Crystal record: Mg6C2TeS (Fm-3m)

This crystal was modelled from Mg3CTe (Pm-3m; itself a randomly generated crystal) by replacing 50% of the Te by S in an ordered pattern.

Quantum ESPRESSO relaxed the cell in PBEsol, with GBRV 1.5 ultrasoft PBEsol pseudopotentials, cutoffs of 40 Ry for the orbitals and 320 Ry for the density, and Gaussian smearing of 0.02 eV. That geometry also served for G0W0@PBE (VASP). A copy was also relaxed with the machine-learned potential PET-OMAD-S.

A machine-learned potential finds that this structure, once disturbed, distorts and gains at least 13 meV per atom. The G0W0@PBE gap is rough, as its k-mesh is coarse. Spin-orbit coupling is left out of the properties listed below, though the crystal holds Te. The formation energy's elemental references include diamond-cubic C and the S8 molecule.

{"space_group": "Fm-3m (No. 225)", "abc_angstrom": [8.749, 8.749, 8.749], "angles": [90, 90, 90], "sites": [["C", "8c", 0.25, 0.25, 0.25], ["Mg", "24d", 0, 0.25, 0.25], ["S", "4a", 0, 0, 0], ["Te", "4b", 0, 0, 0.5]]}

Property | Method and value
Band gap (eV) | PBEsol gives 1.32, G0W0@PBE gives 1.83
Formation energy (eV/atom) | PBEsol gives −0.323, PET-OMAD-S gives −0.327
Volume per atom (Å³) | PBEsol gives 16.74, PET-OMAD-S gives 16.80
Bulk modulus (GPa) | PBEsol gives 76, PET-OMAD-S gives 75

In PBEsol the gap is direct in this ordered cell; the conduction edge is mainly Mg s.

At 0 K, PBEsol finds it unstable, with imaginary vibration at the zone centre (down to 87i cm⁻¹).

Computing times, on virtual CPUs of a shared server
Method | k-points | One run
PBEsol (Quantum ESPRESSO) | 5×5×5 | 3 min on 1 CPU
MS2 (VASP) | 5×5×5 | not given
HSE06@PBE (GPAW) | 3×3×3 | not given
G0W0@PBE (VASP) | 2×2×2 | not given
PET-OMAD-S | n/a | under 1 s on 1 CPU
One run is the wall time to compute the 10-atom cell from scratch, at fixed geometry with those k-points, plus any analysis of its bands, orbitals and charges, which differs between methods.